Relaxed surfaces of Al3MnNi2 (P-3m1)

Miller indices refer to the conventional cell with roughly a = 4.1 Å, c = 5.0 Å. A slab's termination, or an adsorbate's site, needn't be the most stable one. Unless it was free, the lattice is the bulk crystal's, which may come from another functional.

A (01-12) slab (30 Al, 10 Mn and 20 Ni atoms), relaxed in r2SCAN:
60
Lattice="4.1302 0 0 0 17.6021 0 0 0 22.9707" pbc="T T F"
Mn 2.065 1.393 7.124
Al 0 2.991 7.123
Mn 2.065 10.194 7.124
Al 0 11.792 7.123
Al 0 5.832 7.264
Al 0 14.633 7.264
Al 0 8.56 7.384
Al 0 17.361 7.384
Ni 2.065 7.257 7.461
Ni 2.065 16.059 7.461
Ni 2.065 4.292 7.563
Ni 2.065 13.093 7.563
Ni 0 1.439 9.305
Ni 0 10.24 9.305
Mn 0 4.285 9.38
Al 2.065 5.848 9.35
Al 2.065 8.742 9.378
Mn 0 13.086 9.38
Al 2.065 14.649 9.35
Al 2.065 17.543 9.378
Al 2.065 2.724 9.464
Al 2.065 11.525 9.464
Ni 0 7.185 9.565
Ni 0 15.986 9.565
Al 0 0.013 11.372
Ni 2.065 4.324 11.367
Al 0 8.814 11.372
Ni 2.065 13.125 11.367
Al 0 2.828 11.485
Mn 2.065 7.229 11.485
Al 0 11.629 11.485
Mn 2.065 16.03 11.485
Ni 2.065 1.333 11.604
Al 0 5.644 11.599
Ni 2.065 10.134 11.604
Al 0 14.445 11.599
Ni 0 7.273 13.406
Ni 0 16.074 13.406
Al 2.065 2.933 13.507
Al 2.065 11.734 13.507
Mn 0 1.372 13.59
Al 2.065 5.716 13.593
Al 2.065 8.61 13.62
Mn 0 10.173 13.59
Al 2.065 14.517 13.593
Al 2.065 17.411 13.62
Ni 0 4.218 13.666
Ni 0 13.019 13.666
Ni 2.065 1.365 15.407
Ni 2.065 10.166 15.407
Ni 2.065 7.2 15.51
Ni 2.065 16.002 15.51
Al 0 5.898 15.587
Al 0 14.699 15.587
Al 0 8.626 15.707
Al 0 17.427 15.707
Al 0 2.666 15.848
Mn 2.065 4.264 15.847
Al 0 11.467 15.848
Mn 2.065 13.065 15.847

A (11-20) slab (30 Al, 10 Mn and 20 Ni atoms), relaxed in r2SCAN:
60
Lattice="7.1537 0 0 0 10.2533 0 0 0 22.5404" pbc="T T F"
Al 4.713 1.513 7.008
Mn 0 2.563 7.018
Al 2.441 3.613 7.008
Al 4.713 6.64 7.008
Mn 0 7.69 7.018
Al 2.441 8.74 7.008
Al 0 0 7.137
Al 0 5.127 7.137
Ni 2.323 1.008 7.277
Ni 4.831 4.119 7.277
Ni 2.323 6.135 7.277
Ni 4.831 9.245 7.277
Al 3.577 0 9.192
Ni 5.906 1.006 9.23
Al 1.139 1.567 9.207
Mn 3.577 2.563 9.155
Al 6.015 3.56 9.207
Ni 1.248 4.12 9.23
Al 3.577 5.127 9.192
Ni 5.906 6.133 9.23
Al 1.139 6.694 9.207
Mn 3.577 7.69 9.155
Al 6.015 8.686 9.207
Ni 1.248 9.247 9.23
Al 0 0 11.27
Ni 2.361 1.037 11.27
Al 4.744 1.55 11.27
Mn 0 2.563 11.27
Al 2.409 3.576 11.27
Ni 4.793 4.09 11.27
Al 0 5.127 11.27
Ni 2.361 6.163 11.27
Al 4.744 6.677 11.27
Mn 0 7.69 11.27
Al 2.409 8.703 11.27
Ni 4.793 9.217 11.27
Al 3.577 0 13.348
Ni 5.906 1.006 13.31
Al 1.139 1.567 13.334
Al 6.015 3.56 13.334
Ni 1.248 4.12 13.31
Al 3.577 5.127 13.348
Ni 5.906 6.133 13.31
Al 1.139 6.694 13.334
Al 6.015 8.686 13.334
Ni 1.248 9.247 13.31
Mn 3.577 2.563 13.386
Mn 3.577 7.69 13.386
Ni 2.323 1.008 15.264
Ni 4.831 4.119 15.264
Ni 2.323 6.135 15.264
Ni 4.831 9.245 15.264
Al 0 0 15.403
Al 0 5.127 15.403
Al 4.713 1.513 15.532
Mn 0 2.563 15.522
Al 2.441 3.613 15.532
Al 4.713 6.64 15.532
Mn 0 7.69 15.522
Al 2.441 8.74 15.532

A (0001) slab (24 Al, 8 Mn and 16 Ni atoms, net moment 1.5 μB), relaxed in r2SCAN:
48
Lattice="4.1302 0 0 0 7.1537 0 0 0 34.7866" pbc="T T F"
Mn 0 6.955 7.144
Al 2.065 5.557 8.103
Al 0 2.246 8.244
Ni 2.065 0.846 8.455
Ni 0 4.587 9.004
Al 2.065 3.333 9.604
Al 0 6.997 9.712
Ni 2.065 5.761 10.612
Ni 0 2.358 10.831
Al 2.065 1.037 11.026
Al 0 4.716 11.417
Mn 2.065 3.352 12.241
Mn 0 0.062 12.266
Al 2.065 5.849 13.194
Al 0 2.361 13.418
Ni 2.065 1.09 13.64
Ni 0 4.739 13.923
Al 2.065 3.548 14.848
Al 0 7.115 14.803
Ni 2.065 5.92 15.797
Ni 0 2.421 15.979
Al 2.065 1.161 16.232
Al 0 4.794 16.46
Mn 0 0.103 17.372
Mn 2.065 3.474 17.415
Al 2.065 5.937 18.326
Al 0 2.416 18.555
Ni 2.065 1.155 18.807
Ni 0 4.811 18.989
Al 0 0.028 19.938
Al 2.065 3.616 19.983
Ni 2.065 5.991 20.863
Ni 0 2.487 21.147
Al 2.065 1.216 21.368
Al 0 4.882 21.593
Mn 0 0.225 22.546
Mn 2.065 3.515 22.52
Al 2.065 6.014 23.369
Al 0 2.54 23.76
Ni 2.065 1.219 23.955
Ni 0 4.969 24.175
Al 2.065 3.734 25.074
Al 0 0.244 25.183
Ni 2.065 6.144 25.782
Ni 0 2.731 26.332
Al 2.065 1.331 26.543
Al 0 5.173 26.684
Mn 2.065 3.775 27.642

A (11-21) slab (36 Al, 12 Mn and 24 Ni atoms), relaxed in r2SCAN:
72
Lattice="7.1537 0 0 0 11.0539 0 0 0 25.7732" pbc="T T F"
Mn 5.205 1.889 6.957
Al 2.499 3.416 7.587
Al 6.023 9.009 7.596
Ni 4.743 4.053 8.077
Al 0.023 4.63 8.09
Ni 1.113 9.677 8.117
Al 3.578 10.294 8.155
Al 1.117 0.953 8.484
Al 4.772 6.414 8.464
Ni 5.937 0.125 8.589
Ni 2.406 5.573 8.621
Mn 0.144 7.158 8.841
Mn 3.611 1.621 9.102
Al 2.49 8.079 9.206
Al 6.028 2.574 9.447
Ni 1.275 3.072 9.74
Ni 4.813 8.614 9.691
Al 7.152 9.481 10.144
Al 3.587 3.973 10.15
Ni 5.917 4.986 10.335
Ni 2.33 10.517 10.385
Al 1.149 5.45 10.592
Al 4.76 10.946 10.661
Mn 0.045 0.857 10.949
Mn 3.591 6.426 10.874
Al 6.035 7.281 11.284
Al 2.431 1.776 11.398
Ni 1.271 7.786 11.526
Ni 4.827 2.243 11.625
Al 0 3.228 11.93
Al 3.566 8.763 11.919
Ni 2.369 4.198 12.324
Ni 5.922 9.641 12.39
Al 4.759 4.706 12.493
Al 1.167 10.167 12.535
Mn 3.569 0.05 12.913
Mn 0.017 5.597 12.869
Al 2.419 6.534 13.247
Al 5.981 0.941 13.29
Ni 4.817 7.059 13.392
Ni 1.217 1.449 13.458
Al 3.585 2.419 13.853
Al 0.019 7.938 13.864
Ni 5.913 3.404 14.157
Ni 2.314 8.915 14.257
Al 1.155 3.871 14.385
Al 4.704 9.419 14.498
Mn 3.541 4.79 14.833
Mn 7.148 10.274 14.908
Al 5.98 5.755 15.122
Al 2.436 0.197 15.19
Ni 4.822 0.66 15.448
Ni 1.255 6.184 15.397
Al 7.153 1.674 15.632
Al 3.588 7.22 15.638
Ni 2.31 2.575 16.042
Ni 5.927 8.087 16.092
Al 4.712 3.073 16.335
Al 1.096 8.622 16.576
Mn 7.129 4.026 16.681
Mn 3.441 9.543 16.942
Ni 1.18 0.074 17.162
Ni 4.803 5.522 17.193
Al 2.469 4.694 17.299
Al 5.967 10.286 17.319
Al 0.007 6.407 17.628
Al 3.563 1.017 17.692
Ni 5.997 1.593 17.706
Ni 2.472 7.024 17.666
Al 1.086 2.231 18.195
Al 4.717 7.692 18.186
Mn 5.536 3.757 18.826
